Relaxed surfaces of Ba7Ta6O21 (R-3m)

Miller indices refer to the conventional cell with roughly a = 5.8 Å, c = 49.5 Å. A slab's termination, or an adsorbate's site, needn't be the most stable one. Unless it was free, the lattice is the bulk crystal's, which may come from another functional.

A (0001) slab with H added as an adsorbate (21 Ba, 1 H, 63 O and 18 Ta atoms), relaxed in r2SCAN with the first 57 atoms held:
103
Lattice="0 10.0381 0 -8.6932 5.019 0 0 0 30.7543" pbc="T T F"
Ba 0 0 6.891
Ba -2.898 5.019 6.891
Ba -5.795 10.038 6.891
O -4.387 2.533 7.177
O -1.409 2.533 7.177
O -5.795 4.973 7.177
O 0 4.973 7.177
O -7.285 7.552 7.177
O -4.306 7.552 7.177
O -1.489 7.552 7.177
O -2.898 9.992 7.177
O -7.204 12.571 7.177
Ta -5.795 3.346 8.038
Ta 0 3.346 8.038
Ta -2.898 8.365 8.038
Ba -2.898 1.673 9.172
Ba -5.795 6.692 9.172
Ba 0 6.692 9.172
O 0 1.643 9.504
O -7.27 4.197 9.504
O -4.321 4.197 9.504
O -1.475 4.197 9.504
O -2.898 6.662 9.504
O -7.218 9.217 9.504
O -4.372 9.217 9.504
O -1.423 9.217 9.504
O -5.795 11.681 9.504
Ta 0 0 10.573
Ta -2.898 5.019 10.573
Ta -5.795 10.038 10.573
Ba -5.795 3.346 11.705
Ba 0 3.346 11.705
Ba -2.898 8.365 11.705
O -1.438 0.83 11.812
O -2.898 3.359 11.812
O -7.255 5.849 11.812
O -4.336 5.849 11.812
O -1.46 5.849 11.812
O -5.795 8.378 11.812
O 0 8.378 11.812
O -7.233 10.868 11.812
O -4.358 10.868 11.812
Ta -2.898 1.673 12.958
Ta -5.795 6.692 12.958
Ta 0 6.692 12.958
Ba 0 0 14.127
O -4.347 2.51 14.127
O -1.449 2.51 14.127
O -5.795 5.019 14.127
Ba -2.898 5.019 14.127
O 0 5.019 14.127
O -7.244 7.529 14.127
O -4.347 7.529 14.127
O -1.449 7.529 14.127
Ba -5.795 10.038 14.127
O -2.898 10.038 14.127
O -7.244 12.548 14.127
Ta -5.796 3.346 15.28
Ta -8.692 8.364 15.297
Ta -2.895 8.366 15.294
O -4.335 4.196 16.443
O -5.78 11.691 16.449
Ba -2.897 1.676 16.526
O -1.464 4.172 16.469
O -8.686 6.684 16.475
Ba -5.793 6.7 16.536
O -2.869 6.679 16.453
Ba -0.007 6.682 16.53
O -7.234 9.206 16.463
O -4.359 9.195 16.472
O -1.452 9.235 16.465
O -7.267 14.221 16.455
Ta -8.687 5.019 17.645
Ta -2.887 5.02 17.661
Ta -5.79 10.022 17.663
O -4.324 5.897 18.708
O -0.043 8.386 18.742
O -7.216 10.909 18.736
O -1.432 0.892 18.828
O -2.99 3.374 18.781
O -7.23 5.773 18.778
O -1.466 5.792 18.794
O -5.834 8.404 18.808
O -4.368 10.861 18.785
Ba -5.804 13.371 18.872
Ba -2.884 8.353 19.05
Ba -8.644 8.352 19.091
Ta -2.854 1.671 20.132
Ta -5.739 6.573 20.201
Ta -8.603 11.737 20.176
O -5.479 4.936 21.043
O -7.277 12.688 21.027
O -1.615 2.637 21.076
O -7.216 7.25 21.101
O -1.381 7.447 21.058
O -4.411 7.537 21.058
O -8.507 10.115 21.076
O -2.838 10.136 21.081
O -4.443 12.382 21.177
Ba -2.704 5.157 21.345
Ba -5.77 9.875 21.317
Ba -0.021 9.988 21.33
H -4.96 3.149 21.375

A (0001) slab (21 Ba, 63 O and 18 Ta atoms), relaxed in r2SCAN with the first 57 atoms held:
102
Lattice="0 10.0381 0 -8.6932 5.019 0 0 0 30.7543" pbc="T T F"
Ba 0 0 6.891
Ba -2.898 5.019 6.891
Ba -5.795 10.038 6.891
O -4.387 2.533 7.177
O -1.409 2.533 7.177
O -5.795 4.973 7.177
O 0 4.973 7.177
O -7.285 7.552 7.177
O -4.306 7.552 7.177
O -1.489 7.552 7.177
O -2.898 9.992 7.177
O -7.204 12.571 7.177
Ta -5.795 3.346 8.038
Ta 0 3.346 8.038
Ta -2.898 8.365 8.038
Ba -2.898 1.673 9.172
Ba -5.795 6.692 9.172
Ba 0 6.692 9.172
O 0 1.643 9.504
O -7.27 4.197 9.504
O -4.321 4.197 9.504
O -1.475 4.197 9.504
O -2.898 6.662 9.504
O -7.218 9.217 9.504
O -4.372 9.217 9.504
O -1.423 9.217 9.504
O -5.795 11.681 9.504
Ta 0 0 10.573
Ta -2.898 5.019 10.573
Ta -5.795 10.038 10.573
Ba -5.795 3.346 11.705
Ba 0 3.346 11.705
Ba -2.898 8.365 11.705
O -1.438 0.83 11.812
O -2.898 3.359 11.812
O -7.255 5.849 11.812
O -4.336 5.849 11.812
O -1.46 5.849 11.812
O -5.795 8.378 11.812
O 0 8.378 11.812
O -7.233 10.868 11.812
O -4.358 10.868 11.812
Ta -2.898 1.673 12.958
Ta -5.795 6.692 12.958
Ta 0 6.692 12.958
Ba 0 0 14.127
O -4.347 2.51 14.127
O -1.449 2.51 14.127
O -5.795 5.019 14.127
Ba -2.898 5.019 14.127
O 0 5.019 14.127
O -7.244 7.529 14.127
O -4.347 7.529 14.127
O -1.449 7.529 14.127
Ba -5.795 10.038 14.127
O -2.898 10.038 14.127
O -7.244 12.548 14.127
Ta -5.796 3.346 15.295
Ta 0 3.346 15.295
Ta -2.898 8.365 15.295
O -4.345 4.205 16.441
O -1.47 4.173 16.442
O -8.674 6.679 16.442
O -2.879 6.679 16.442
O -7.243 9.224 16.442
O -4.368 9.192 16.442
O -1.447 9.225 16.442
O -5.777 11.699 16.442
O -7.265 14.211 16.442
Ba -2.898 1.673 16.546
Ba -5.795 6.692 16.546
Ba -8.692 11.711 16.546
Ta 0 0 17.681
Ta -2.897 5.019 17.681
Ta -5.795 10.037 17.681
O -1.395 0.879 18.745
O -2.962 3.372 18.745
O -7.235 5.788 18.746
O -1.439 5.787 18.743
O -4.293 5.897 18.745
O -5.86 8.391 18.744
O -0.063 8.391 18.745
O -4.337 10.806 18.745
O -7.19 10.917 18.746
Ba -5.795 3.346 19.084
Ba -8.692 8.364 19.082
Ba -2.897 8.364 19.082
Ta -2.897 1.672 20.208
Ta -5.795 6.691 20.209
Ta -8.692 11.71 20.209
O -1.609 2.67 21.071
O -5.579 5.077 21.072
O -7.302 7.312 21.071
O -1.509 7.308 21.069
O -4.506 7.688 21.07
O -8.476 10.096 21.072
O -2.679 10.096 21.071
O -4.404 12.329 21.071
O -7.405 12.708 21.073
Ba -8.69 5.019 21.391
Ba -2.896 5.018 21.393
Ba -5.794 10.036 21.393
